Relaxed structures: R-3m RbSmS2(10-11) on R-3m SrCN2(01-12)

4 cells of RbSmS2(10-11) on 6 of SrCN2(01-12), with [01-1-1] along [2-1-10]; the film is strained by +4.0% and −1.3% in the plane and +0.2% along its normal. The learned potential PET-MAD placed the film on the substrate, for up to three pairs of terminations. DFT then relaxed up to 6 Å on each side of the interface, with the rest of the substrate held and the rest of the film rigid, and the same atoms of each slab alone.

The interface (36 C, 72 N, 24 Rb, 48 S, 24 Sm and 36 Sr atoms), relaxed in r2SCAN+rVV10:
240
Lattice="-7.9044 0 0 -3.9522 -16.599 0 0 0 51.84" pbc="T T F"
N -7.903 -14.297 6.559
N -3.95 -14.297 6.559
N -7.903 -8.764 6.559
N -3.95 -8.764 6.559
N -7.903 -3.231 6.559
N -3.95 -3.231 6.559
C -7.902 -15.463 6.912
C -3.95 -15.463 6.912
C -7.902 -9.93 6.912
C -3.95 -9.93 6.912
C -7.902 -4.397 6.912
C -3.95 -4.397 6.912
Sr -9.877 -12.756 6.956
Sr -5.925 -12.756 6.956
Sr -5.925 -7.223 6.956
Sr -1.973 -7.223 6.956
Sr -5.925 -1.69 6.956
Sr -1.973 -1.69 6.956
N -7.901 -11.108 7.295
N -3.949 -11.108 7.295
N -7.901 -5.575 7.295
N -3.949 -5.575 7.295
N -7.901 -0.042 7.295
N -3.949 -0.042 7.295
N -9.881 -12.843 9.52
N -5.929 -12.843 9.52
N -5.929 -7.31 9.52
N -1.977 -7.31 9.52
N -5.929 -1.777 9.52
N -1.977 -1.777 9.52
C -9.882 -13.974 9.995
C -5.929 -13.974 9.995
Sr -7.904 -11.203 9.956
Sr -3.952 -11.203 9.956
C -9.882 -8.441 9.995
C -5.929 -8.441 9.995
Sr -7.904 -5.67 9.956
Sr -3.952 -5.67 9.956
C -5.929 -2.908 9.995
C -1.977 -2.908 9.995
Sr -7.904 -0.137 9.956
Sr -3.952 -0.137 9.956
N -9.881 -15.103 10.475
N -5.929 -15.103 10.475
N -9.881 -9.57 10.475
N -5.929 -9.57 10.475
N -5.929 -4.037 10.475
N -1.977 -4.037 10.475
N -7.904 -11.411 12.589
N -3.952 -11.411 12.589
N -7.904 -5.878 12.589
N -3.952 -5.878 12.589
N -7.904 -0.345 12.589
N -3.952 -0.345 12.589
Sr -9.88 -15.3 13.097
Sr -5.928 -15.3 13.097
C -7.904 -12.534 13.097
C -3.952 -12.534 13.097
Sr -9.88 -9.768 13.097
Sr -5.928 -9.768 13.097
C -7.904 -7.001 13.097
C -3.952 -7.001 13.097
Sr -5.928 -4.234 13.097
Sr -1.976 -4.234 13.097
C -7.904 -1.468 13.097
C -3.952 -1.468 13.097
N -7.904 -13.657 13.605
N -3.952 -13.657 13.605
N -7.904 -8.124 13.605
N -3.952 -8.124 13.605
N -7.904 -2.591 13.605
N -3.952 -2.591 13.605
N -9.88 -15.533 15.707
N -5.928 -15.533 15.707
N -9.88 -10 15.707
N -5.928 -10 15.707
N -5.928 -4.467 15.707
N -1.976 -4.467 15.707
Sr -7.904 -13.889 16.215
Sr -3.952 -13.889 16.215
C -9.88 -11.122 16.215
C -5.928 -11.122 16.215
Sr -7.904 -8.356 16.215
Sr -3.952 -8.356 16.215
C -5.928 -5.59 16.215
C -1.976 -5.59 16.215
Sr -7.904 -2.823 16.215
Sr -3.952 -2.823 16.215
C -5.928 -0.057 16.215
C -1.976 -0.057 16.215
N -9.88 -12.245 16.723
N -5.928 -12.245 16.723
N -5.928 -6.712 16.723
N -1.976 -6.712 16.723
N -5.928 -1.179 16.723
N -1.976 -1.179 16.723
N -3.796 -14.041 18.802
N -7.97 -8.534 18.822
N -4.002 -8.541 18.791
N -7.798 -14.185 18.862
N -7.948 -3.043 18.853
N -4.068 -2.961 18.86
C -3.909 -9.679 19.235
C -3.982 -15.164 19.261
Sr -5.819 -12.487 19.319
Sr -9.702 -12.435 19.296
C -7.822 -9.662 19.287
Sr -5.964 -6.887 19.279
Sr -2.046 -6.895 19.335
C -7.956 -4.185 19.314
C -4.04 -4.109 19.303
Sr -6.045 -1.303 19.326
C -7.86 -15.285 19.419
Sr -2.041 -1.448 19.419
N -4.168 -16.282 19.738
N -3.814 -10.817 19.695
N -7.677 -10.787 19.763
N -7.969 -5.328 19.763
N -4.007 -5.251 19.752
N -7.92 -16.384 19.97
N -5.881 -7.28 21.808
N -5.622 -12.491 21.901
N -9.577 -12.381 21.946
C -9.716 -13.612 22.015
N -2.204 -6.905 21.995
N -6.197 -3.793 22.011
C -6.329 -2.585 21.988
N -6.47 -1.352 21.988
N -9.878 -14.812 22.125
Sr -3.625 -10.736 22.2
Sr -4.17 -16.027 22.285
C -1.945 -8.075 22.294
N -2.005 -1.321 22.259
Sr -7.563 -10.714 22.403
Sr -7.907 -5.636 22.361
Sr -4.085 -5.192 22.358
C -1.943 -2.554 22.404
N -9.572 -9.234 22.56
C -5.579 -8.189 22.564
N -1.859 -3.766 22.552
Sr -4.327 -0.152 22.613
C -5.245 -13.151 22.867
N -5.298 -9.131 23.321
N -4.815 -13.809 23.819
Rb -7.711 -2.817 24.536
Rb -9.953 -12.984 24.774
S -4.566 -2.559 24.885
S -6.101 -6.254 25.006
S -7.866 -15.249 25.135
S -7.213 -11.076 25.266
Sm -5.3 -9.023 25.793
Sm -5.936 -13.402 25.958
Sm -4.092 -4.912 26.267
Sm -2.99 -0.886 26.323
S -3.984 -11.483 26.829
S -3.086 -7.448 26.836
S -4.739 -15.885 26.97
S -1.81 -3.371 27.073
Rb -9.064 -10.112 27.644
Rb -8.037 -6.165 27.634
Rb -9.849 -14.484 27.845
Rb -6.888 -1.928 27.843
S -6.131 -8.837 28.549
S -7.021 -13.075 28.614
S -5.12 -4.676 28.701
S -4.085 -0.583 28.725
Sm -4.992 -11.317 29.455
Sm -3.993 -7.251 29.508
Sm -5.876 -15.454 29.558
Sm -2.908 -3.073 29.621
S -3.869 -13.775 30.474
S -2.881 -9.625 30.474
S -1.893 -5.475 30.474
S -0.905 -1.325 30.474
Rb -8.867 -12.496 31.309
Rb -7.879 -8.346 31.309
Rb -6.89 -4.196 31.309
Rb -5.902 -0.047 31.309
S -6.946 -15.365 32.142
S -5.958 -11.215 32.142
S -4.97 -7.065 32.142
S -3.982 -2.916 32.142
Sm -4.893 -13.605 33.082
Sm -3.905 -9.455 33.082
Sm -2.917 -5.305 33.082
Sm -1.929 -1.156 33.082
S -3.832 -15.998 34.023
S -2.844 -11.848 34.023
S -1.856 -7.699 34.023
S -0.868 -3.549 34.023
Rb -8.829 -14.72 34.858
Rb -7.841 -10.57 34.858
Rb -6.853 -6.42 34.858
Rb -5.865 -2.27 34.858
S -5.92 -13.439 35.691
S -4.932 -9.289 35.691
S -3.944 -5.139 35.691
S -2.956 -0.99 35.691
Sm -4.856 -15.829 36.631
Sm -3.868 -11.679 36.631
Sm -2.88 -7.529 36.631
Sm -1.891 -3.379 36.631
S -10.711 -14.072 37.572
S -9.723 -9.922 37.572
S -8.735 -5.773 37.572
S -7.747 -1.623 37.572
Rb -7.803 -12.794 38.407
Rb -6.815 -8.644 38.407
Rb -5.827 -4.494 38.407
Rb -4.839 -0.344 38.407
S -5.883 -15.663 39.24
S -4.895 -11.513 39.24
S -3.906 -7.363 39.24
S -2.918 -3.213 39.24
Sm -3.879 -13.925 40.122
Sm -2.869 -9.773 40.104
Sm -1.903 -5.626 40.122
Sm -0.892 -1.474 40.104
S -9.653 -12.262 40.941
S -7.677 -3.963 40.941
S -10.64 -16.392 40.963
S -8.664 -8.093 40.963
Rb -6.73 -10.841 41.943
Rb -4.754 -2.542 41.943
Rb -7.739 -15.129 42.012
Rb -5.763 -6.829 42.012
S -3.843 -9.504 42.639
S -1.867 -1.205 42.639
S -4.915 -13.651 42.687
S -2.939 -5.352 42.687
Sm -11.527 -16.205 43.425
Sm -10.615 -11.997 43.357
Sm -9.551 -7.905 43.425
Sm -8.639 -3.698 43.357
S -8.819 -10.293 44.431
S -6.843 -1.994 44.431
S -9.851 -14.342 44.461
S -7.874 -6.042 44.461
Rb -7.168 -12.876 45.425
Rb -5.192 -4.576 45.425

The strained slab of R-3m RbSmS2(10-11) alone (24 Rb, 48 S and 24 Sm atoms), relaxed in r2SCAN+rVV10:
96
Lattice="-7.9044 0 0 -3.9522 -16.599 0 0 0 34.56" pbc="T T F"
Rb -9.687 -12.356 6.596
Rb -7.707 -4.061 6.589
S -6.984 -10.907 7.535
S -5.008 -2.608 7.535
S -8.02 -14.95 7.572
S -6.042 -6.651 7.571
Sm -6.161 -13.264 8.648
Sm -5.24 -9.059 8.585
Sm -4.183 -4.965 8.648
Sm -3.265 -0.759 8.585
S -3.91 -11.611 9.335
S -1.934 -3.31 9.334
S -4.98 -15.772 9.395
S -3.003 -7.473 9.395
Rb -10.025 -14.408 10.136
Rb -9.017 -10.138 10.067
Rb -8.048 -6.108 10.138
Rb -7.041 -1.836 10.064
S -7.136 -12.982 11.121
S -6.15 -8.855 11.1
S -5.159 -4.683 11.121
S -4.174 -0.555 11.101
Sm -5.968 -15.484 11.98
Sm -4.96 -11.331 11.972
Sm -3.992 -7.184 11.98
Sm -2.983 -3.032 11.972
S -3.926 -13.756 12.903
S -2.938 -9.606 12.903
S -1.95 -5.456 12.903
S -0.962 -1.306 12.903
Rb -8.923 -12.477 13.739
Rb -7.935 -8.327 13.739
Rb -6.947 -4.177 13.739
Rb -5.959 -0.028 13.739
S -7.002 -15.346 14.572
S -6.014 -11.196 14.572
S -5.026 -7.046 14.572
S -4.038 -2.897 14.572
Sm -4.95 -13.586 15.512
Sm -3.962 -9.436 15.512
Sm -2.974 -5.286 15.512
Sm -1.986 -1.137 15.512
S -3.888 -15.979 16.453
S -2.9 -11.829 16.453
S -1.912 -7.68 16.453
S -0.924 -3.53 16.453
Rb -8.885 -14.701 17.288
Rb -7.897 -10.551 17.288
Rb -6.909 -6.401 17.288
Rb -5.921 -2.251 17.288
S -5.977 -13.42 18.121
S -4.989 -9.27 18.121
S -4.001 -5.12 18.121
S -3.013 -0.971 18.121
Sm -4.912 -15.81 19.061
Sm -3.924 -11.66 19.061
Sm -2.936 -7.51 19.061
Sm -1.948 -3.36 19.061
S -10.767 -14.053 20.002
S -9.779 -9.903 20.002
S -8.791 -5.754 20.002
S -7.803 -1.604 20.002
Rb -7.86 -12.775 20.837
Rb -6.872 -8.625 20.837
Rb -5.884 -4.475 20.837
Rb -4.896 -0.325 20.837
S -5.939 -15.644 21.67
S -4.951 -11.494 21.67
S -3.963 -7.344 21.67
S -2.975 -3.194 21.67
Sm -2.925 -9.754 22.534
Sm -0.949 -1.455 22.534
Sm -3.936 -13.906 22.552
Sm -1.959 -5.607 22.552
S -10.697 -16.373 23.392
S -9.709 -12.243 23.37
S -8.72 -8.074 23.392
S -7.733 -3.944 23.37
Rb -7.796 -15.11 24.442
Rb -6.787 -10.822 24.373
Rb -5.82 -6.81 24.442
Rb -4.811 -2.523 24.373
S -4.971 -13.632 25.117
S -3.9 -9.485 25.069
S -2.995 -5.333 25.117
S -1.924 -1.186 25.069
Sm -10.672 -11.978 25.787
Sm -8.696 -3.679 25.787
Sm -11.584 -16.186 25.855
Sm -9.608 -7.886 25.855
S -9.907 -14.323 26.891
S -8.876 -10.274 26.861
S -7.931 -6.023 26.891
S -6.899 -1.975 26.861
Rb -7.225 -12.857 27.855
Rb -5.248 -4.557 27.855
